YHI2 (P63/mmc)

YHI2 was derived from LaHI2 (P63/mmc; itself a constructed crystal) by replacing La by Y.

Method
Our DFT code relaxed the cell in rVV10, with our DFT code's soft PAW datasets, plane waves to 420 eV, Gaussian smearing of 0.1 eV. That geometry also served for the hybrid HSE06+D3(BJ) (our DFT code) and rVV10+SOC (VASP). A copy was also relaxed with r2SCAN+D3(BJ) (VASP).

Computing times, on virtual CPUs of a shared AMD EPYC server
Method | k-points | One run
rVV10 (our DFT code) | 10×10×2 | 26 s on 1 CPU
rVV10+SOC (VASP) | 10×10×2 | not given
r2SCAN+D3(BJ) (VASP) | 10×10×2 | not given
SCAN+rVV10 (VASP) | 10×10×2 | not given
HSE12s (VASP) | 6×6×1 | not given
HSE06+D3(BJ) (our DFT code) | 10×10×2 | 90 s on 6 CPUs
HSE06+BSE (VASP) | 7×7×2 | not given
One run is the wall time to compute the 8-atom cell from scratch, at fixed geometry with those k-points, plus any analysis of its bands, orbitals and charges, which differs between methods. The time of a method with +BSE in its name includes its semilocal bands and screening, but not the run whose gap it borrows.

The formation energy's elemental references include the I2 molecule. The geometry comes from the rVV10 functional, which tends to make lattice constants too large, by up to about 3%.

Properties
Property | rVV10 | HSE06+D3(BJ) | rVV10+SOC | r2SCAN+D3(BJ)
Band gap (eV) | 2.67 | 3.54 | 2.50 | 3.18
Formation energy (eV/atom) | −1.481 | n/a | n/a | −1.592
Volume per atom (Å³) | 26.88 | n/a | n/a | 26.62
Bulk modulus (GPa) | 28 | n/a | n/a | n/a
Harmonic-mean electron mass (m_e) | 0.729 | 0.717 | 0.726 | 0.766
Harmonic-mean hole mass (m_e) | 1.69 | 1.31 | 1.23 | n/a

In rVV10 the gap is indirect; the valence edge is mainly I p and H s; the conduction edge is mainly Y d. Excitons were added by the Bethe-Salpeter equation (HSE06+BSE, in VASP), on PBEsol bands moved rigidly to the gap of HSE06+D3(BJ). The equation's k-mesh and limited bands can put its refractive index 5% off, or 10% near the absorption edge. HSE06's gap is often 1 to 3 eV too narrow in a wide-gap crystal, and about 1 eV in a thin film, which puts the excitons too low by as much, and an index up to 15% too high. In HSE06+BSE, the mean refractive index at 589 nm is 2.65.

Stability
At 0 K, rVV10 finds no imaginary vibration at the zone centre.

Structure
The crystal is hexagonal (P63/mmc). Its primitive cell in POSCAR format:
YHI2
1.0
4.0135 0 0
-2.0067 3.4758 0
0 0 15.416
H I Y
2 4 2
Direct
0.3333 0.6667 0.25
0.6667 0.3333 0.75
0.3333 0.6667 0.611
0.6667 0.3333 0.389
0.6667 0.3333 0.111
0.3333 0.6667 0.889
0 0 0.25
0 0 0.75